Relaxed structures: P2/c Lu2WO6(001) on R-3 MgTiO3(10-14)

1 cell of Lu2WO6(001) on 1 of MgTiO3(10-14), with [010] along [1-210]; the film is strained by −0.4% and −3.1% in the plane and +1.8% along its normal. The learned potential PET-MAD placed the film on the substrate, for up to three pairs of terminations. DFT then relaxed up to 6 Å on each side of the interface, with the rest of the substrate held and the rest of the film rigid, and the same atoms of each slab alone.

The interface (16 Lu, 14 Mg, 90 O, 14 Ti and 8 W atoms), relaxed in r2SCAN+rVV10:
142
Lattice="5.0446 0 0 0 7.4233 0 0 0 56" pbc="T T F"
O 1.511 0.132 7.195
O 4.233 1.174 7.845
O 0.624 4.9 7.87
Ti 0.158 6.671 8.171
Mg 0.089 2.909 8.314
Ti 2.603 0.723 8.493
Mg 2.415 4.56 8.757
O 3.389 6.304 8.809
O 1.931 2.525 8.868
O 1.003 7.198 9.693
O 4.057 3.638 9.837
O 3.237 0.958 10.569
O 1.683 4.57 10.64
Ti 2.542 2.631 10.879
Mg 2.542 6.423 10.886
Mg 0.012 0.454 11.33
Ti 0.001 4.191 11.333
O 0.852 2.289 11.596
O 4.348 5.884 11.657
O 3.515 3.225 12.369
O 1.538 7.025 12.55
O 4.203 0.549 13.298
O 0.697 4.377 13.285
Mg 0 2.377 13.601
Ti 0 6.082 13.609
Ti 2.522 0.181 14.031
Mg 2.522 3.886 14.039
O 3.364 5.715 14.342
O 1.826 1.886 14.355
O 0.984 6.661 15.09
O 4.061 3.03 15.258
O 3.219 0.382 15.993
O 1.681 3.977 16.006
Ti 2.522 2.087 16.317
Mg 2.522 5.805 16.309
Ti 0 3.61 16.739
Mg 0 7.314 16.747
O 0.842 1.719 17.05
O 4.348 5.314 17.063
O 3.506 2.666 17.798
O 1.538 6.458 17.967
O 0.697 3.81 18.702
O 4.203 7.405 18.715
Mg 0 1.81 19.017
Ti 0 5.515 19.026
Ti 2.522 7.038 19.447
Mg 2.522 3.319 19.455
O 1.826 1.319 19.771
O 3.364 5.147 19.758
O 0.98 6.076 20.504
O 4.052 2.466 20.682
O 1.669 3.404 21.432
O 3.201 7.234 21.413
Mg 2.51 5.23 21.745
Ti 2.527 1.519 21.753
Mg 5.015 6.703 22.143
Ti 5.041 3.031 22.153
O 0.812 1.125 22.389
O 4.332 4.722 22.499
O 3.499 2.111 23.219
O 1.524 5.868 23.421
O 0.724 3.231 24.144
O 4.133 6.759 24.139
Mg 0.048 1.14 24.264
Ti 0.001 4.927 24.434
Ti 2.411 6.508 24.923
O 1.826 0.716 25.021
Mg 2.519 2.663 25.091
O 3.464 4.583 25.42
O 4.297 1.525 25.934
O 0.896 5.55 25.974
O 2.321 2.537 27.196
Lu 4.233 5.175 27.372
O 3.169 7.101 27.451
W 3.834 1.545 27.641
O 4.752 3.182 27.905
O 0.181 0.895 28.864
O 2.823 4.863 28.962
Lu 1.468 3.179 29.122
O 0.278 5.306 29.345
Lu 1.821 6.904 29.269
O 2.791 1.486 29.454
W 3.962 4.849 30.675
O 3.417 6.604 30.712
O 0.031 3.2 30.768
Lu 4.288 1.192 30.999
O 2.56 3.732 31.126
O 0.929 7.269 31.34
O 4.501 5.06 32.443
O 2.904 1.112 32.648
Lu 1.14 3.709 32.752
O 0.374 1.698 33.002
W 1.466 0.039 33.11
O 2.03 5.734 33.132
O 2.529 3.355 34.358
O 0.075 7.104 34.411
Lu 3.932 1.732 34.617
Lu 3.658 5.443 34.616
O 0.073 3.783 34.823
O 2.533 0.107 34.874
W 1.464 3.429 36.122
O 2.034 5.154 36.103
O 0.369 1.764 36.235
Lu 1.141 7.181 36.478
O 2.897 2.349 36.582
O 4.505 5.826 36.794
O 0.932 3.637 37.9
O 2.534 7.111 38.11
Lu 4.294 2.283 38.214
O 0.021 0.273 38.462
O 3.405 4.31 38.592
W 3.971 6.037 38.571
O 2.905 1.931 39.817
O 0.316 5.681 39.873
Lu 1.505 0.307 40.079
Lu 1.778 4.018 40.074
O 0.316 2.358 40.28
O 2.905 6.107 40.335
W 3.972 2.006 41.583
O 3.403 3.731 41.561
O 0.022 0.342 41.696
Lu 4.298 5.755 41.938
O 2.538 0.928 42.044
O 0.931 4.398 42.253
O 4.542 2.201 43.345
O 2.814 5.788 43.533
Lu 1.194 0.812 43.728
O 2.058 2.875 43.965
W 1.487 4.611 44.002
O 0.317 6.232 43.97
O 2.624 0.586 45.299
Lu 3.65 2.528 45.452
O 0.307 4.161 45.491
O 2.772 4.636 45.675
Lu 3.975 6.426 45.656
O 0.162 1.042 45.875
O 2.271 2.403 47.212
O 0.329 6.297 47.204
W 1.437 0.601 47.287
Lu 1.55 4.607 47.283
O 2.688 6.68 47.62
O 0.708 1.044 48.766

The strained slab of P2/c Lu2WO6(001) alone (16 Lu, 48 O and 8 W atoms), relaxed in r2SCAN+rVV10:
72
Lattice="5.0446 0 0 0 7.4233 0 0 0 36" pbc="T T F"
O 4.686 1.014 6.618
O 2.729 2.763 7.8
W 3.988 1.423 8.123
Lu 3.891 4.829 8.106
O 0.033 3.149 8.232
O 3.175 7.033 8.206
O 0.245 0.968 9.513
Lu 1.472 3.008 9.728
O 2.66 4.809 9.685
O 0.088 5.289 9.867
Lu 1.796 6.908 9.932
O 2.813 1.427 10.09
W 3.942 4.829 11.35
O 0.061 3.207 11.391
O 3.385 6.574 11.386
Lu 4.256 1.195 11.63
O 2.599 3.664 11.819
O 0.892 7.239 12
O 4.499 5.039 13.098
O 2.902 1.092 13.303
Lu 1.138 3.688 13.407
O 0.372 1.678 13.656
W 1.464 0.018 13.765
O 2.028 5.713 13.787
O 2.526 3.334 15.012
O 0.073 7.084 15.066
Lu 3.929 1.712 15.271
Lu 3.655 5.422 15.27
O 2.53 0.086 15.528
O 0.071 3.762 15.477
W 1.462 3.409 16.777
O 2.032 5.134 16.757
O 0.367 1.743 16.89
Lu 1.138 7.16 17.133
O 2.895 2.329 17.237
O 4.503 5.806 17.448
O 0.93 3.617 18.555
O 2.531 7.091 18.765
Lu 4.292 2.262 18.868
O 0.019 0.252 19.117
O 3.403 4.29 19.246
W 3.969 6.017 19.225
O 2.903 1.911 20.471
O 0.314 5.661 20.527
Lu 1.503 0.287 20.734
Lu 1.776 3.998 20.728
O 0.314 2.338 20.935
O 2.903 6.087 20.99
W 3.97 1.985 22.238
O 3.401 3.711 22.215
O 0.02 0.322 22.351
Lu 4.296 5.735 22.592
O 2.536 0.907 22.698
O 0.929 4.377 22.907
O 4.54 2.18 24
O 2.812 5.767 24.188
Lu 1.192 0.791 24.382
O 2.056 2.855 24.619
O 0.315 6.212 24.624
W 1.485 4.591 24.656
O 2.622 0.566 25.954
Lu 3.648 2.508 26.106
O 0.305 4.141 26.145
O 2.769 4.616 26.329
Lu 3.973 6.406 26.31
O 0.16 1.021 26.53
W 1.435 0.58 27.942
O 2.269 2.383 27.867
Lu 1.548 4.586 27.937
O 0.327 6.277 27.858
O 2.686 6.659 28.274
O 0.706 1.024 29.421

The interface (16 Lu, 14 Mg, 90 O, 14 Ti and 8 W atoms), relaxed in r2SCAN+rVV10:
142
Lattice="5.0446 0 0 0 7.4233 0 0 0 53.76" pbc="T T F"
O 1.511 0.132 6.595
O 4.233 1.174 7.245
O 0.624 4.9 7.27
Ti 0.158 6.671 7.571
Mg 0.089 2.909 7.714
Ti 2.603 0.723 7.893
Mg 2.415 4.56 8.157
O 3.389 6.304 8.209
O 1.931 2.525 8.268
O 1.003 7.198 9.093
O 4.057 3.638 9.237
O 3.237 0.958 9.97
O 1.683 4.57 10.04
Ti 2.542 2.631 10.279
Mg 2.542 6.423 10.286
Mg 0.012 0.454 10.73
Ti 0.001 4.191 10.733
O 0.852 2.289 10.996
O 4.348 5.884 11.057
O 3.515 3.225 11.769
O 1.538 7.025 11.95
O 4.203 0.549 12.698
O 0.697 4.377 12.685
Mg 0 2.377 13.001
Ti 0 6.082 13.009
Ti 2.522 0.181 13.431
Mg 2.522 3.886 13.439
O 3.364 5.715 13.742
O 1.826 1.886 13.755
O 0.984 6.661 14.49
O 4.061 3.03 14.659
O 3.219 0.382 15.393
O 1.681 3.977 15.406
Ti 2.522 2.087 15.718
Mg 2.522 5.805 15.709
Ti 0 3.61 16.139
Mg 0 7.314 16.147
O 0.842 1.719 16.45
O 4.348 5.314 16.463
O 3.506 2.666 17.198
O 1.538 6.458 17.367
O 0.697 3.81 18.102
O 4.203 7.405 18.114
Mg 0 1.81 18.417
Ti 0 5.515 18.426
Ti 2.522 7.038 18.847
Mg 2.522 3.319 18.855
O 1.826 1.319 19.171
O 3.364 5.147 19.158
O 0.985 6.095 19.904
O 4.059 2.441 20.083
O 1.688 3.409 20.817
O 3.215 7.238 20.823
Ti 2.542 1.516 21.161
Mg 2.499 5.254 21.166
Ti 0.038 2.998 21.532
Mg 0.002 6.77 21.551
O 4.365 4.744 21.815
O 0.832 1.156 21.85
O 3.484 2.091 22.634
O 1.494 5.969 22.843
O 0.705 3.226 23.476
O 4.102 6.858 23.597
Ti 4.926 4.868 23.689
Mg 5.004 1.257 23.827
O 3.3 4.584 24.4
Ti 2.492 6.447 24.368
Mg 2.681 2.693 24.511
O 1.703 0.734 24.75
O 0.84 5.275 25.255
O 4.214 1.921 25.585
O 2.781 6.217 26.498
Lu 0.84 1.392 26.638
O 1.879 3.376 26.761
W 1.284 5.194 27.041
O 0.356 6.816 27.235
O 4.931 4.562 28.217
O 2.282 1.103 28.299
Lu 3.653 6.881 28.444
Lu 3.311 3.092 28.529
O 4.832 1.518 28.7
O 2.326 5.156 28.742
W 1.169 1.087 29.99
O 1.718 2.849 30.009
O 0.051 6.848 30.086
Lu 0.83 4.845 30.337
O 2.56 7.366 30.45
O 4.189 3.505 30.652
O 0.629 1.292 31.758
O 2.226 4.768 31.964
Lu 3.99 7.364 32.068
O 4.756 5.354 32.317
O 3.1 1.966 32.447
W 3.664 3.694 32.425
O 0.01 3.336 33.727
O 2.601 7.01 33.673
Lu 1.472 1.675 33.931
Lu 1.198 5.388 33.932
O 0.012 0.015 34.138
O 2.597 3.762 34.189
O 3.095 1.387 35.418
W 3.666 7.085 35.438
O 4.761 5.419 35.551
Lu 3.989 3.413 35.793
O 2.233 6.004 35.898
O 0.625 2.058 36.109
O 4.197 7.293 37.216
O 2.596 3.343 37.426
Lu 0.836 5.938 37.529
O 0.064 3.928 37.778
O 1.724 0.542 37.907
W 1.158 2.27 37.886
O 2.224 5.587 39.132
O 4.813 1.913 39.188
Lu 3.351 0.251 39.389
Lu 3.624 3.963 39.395
O 4.813 6.014 39.596
O 2.225 2.339 39.651
W 1.158 5.661 40.899
O 1.727 7.387 40.876
O 0.063 3.998 41.012
Lu 0.831 1.988 41.253
O 2.592 4.583 41.359
O 4.199 0.63 41.568
O 0.623 5.864 42.654
O 2.231 1.972 42.937
Lu 4.017 4.502 42.998
W 3.638 0.839 43.333
O 4.754 2.486 43.282
O 3.114 6.503 43.386
O 0.007 0.454 44.606
O 2.608 4.184 44.709
Lu 1.439 6.274 44.923
Lu 1.159 2.444 45.005
O 0.022 4.517 45.044
O 2.696 0.876 45.119
W 3.622 3.999 46.315
Lu 4.183 0.31 46.704
O 4.681 2.49 46.675
O 1.004 6.991 46.819
O 2.203 3.124 46.937
O 3.57 5.581 47.126

The strained slab of P2/c Lu2WO6(001) alone (16 Lu, 48 O and 8 W atoms), relaxed in r2SCAN+rVV10:
72
Lattice="5.0446 0 0 0 7.4233 0 0 0 35.84" pbc="T T F"
O 0.442 4.672 7.013
O 2.401 6.422 8.195
Lu 1.238 1.065 8.502
W 1.141 5.081 8.518
O 1.954 3.269 8.601
O 0.052 6.808 8.627
O 4.885 4.627 9.909
O 2.469 1.044 10.08
Lu 3.658 6.666 10.123
O 5.041 1.524 10.262
Lu 3.334 3.144 10.328
O 2.316 5.086 10.485
W 1.187 1.064 11.745
O 1.744 2.81 11.781
O 0.023 6.866 11.787
Lu 0.874 4.854 12.026
O 2.531 7.323 12.215
O 4.238 3.475 12.395
O 0.631 1.275 13.493
O 2.228 4.751 13.698
Lu 3.992 7.348 13.802
O 4.758 5.337 14.052
O 3.102 1.949 14.182
W 3.666 3.678 14.16
O 2.603 6.994 15.408
O 0.012 3.32 15.461
Lu 1.474 1.659 15.666
Lu 1.2 5.371 15.667
O 2.599 3.746 15.924
O 0.014 7.422 15.873
O 3.098 1.37 17.153
W 3.668 7.068 17.172
O 4.763 5.403 17.285
Lu 3.991 3.396 17.528
O 2.235 5.988 17.632
O 0.627 2.042 17.843
O 4.199 7.276 18.95
O 2.598 3.327 19.16
Lu 0.838 5.922 19.264
O 0.066 3.912 19.512
O 1.726 0.526 19.642
W 1.16 2.253 19.621
O 4.816 1.897 20.923
O 2.227 5.571 20.867
Lu 3.353 0.234 21.124
Lu 3.626 3.946 21.129
O 4.816 5.997 21.33
O 2.227 2.323 21.385
W 1.16 5.645 22.633
O 1.729 7.37 22.611
O 0.065 3.981 22.746
Lu 0.833 1.971 22.988
O 2.594 4.567 23.094
O 4.201 0.614 23.303
O 0.625 5.848 24.389
O 2.234 1.955 24.672
Lu 4.019 4.485 24.732
O 4.757 2.469 25.017
W 3.64 0.823 25.068
O 3.116 6.486 25.121
O 0.009 0.437 26.34
O 2.61 4.168 26.443
Lu 1.162 2.427 26.74
Lu 1.441 6.258 26.658
O 0.024 4.5 26.778
O 2.698 0.859 26.854
W 3.624 3.983 28.05
Lu 4.186 0.294 28.439
O 4.683 2.473 28.41
O 1.006 6.974 28.554
O 2.205 3.107 28.671
O 3.572 5.564 28.86
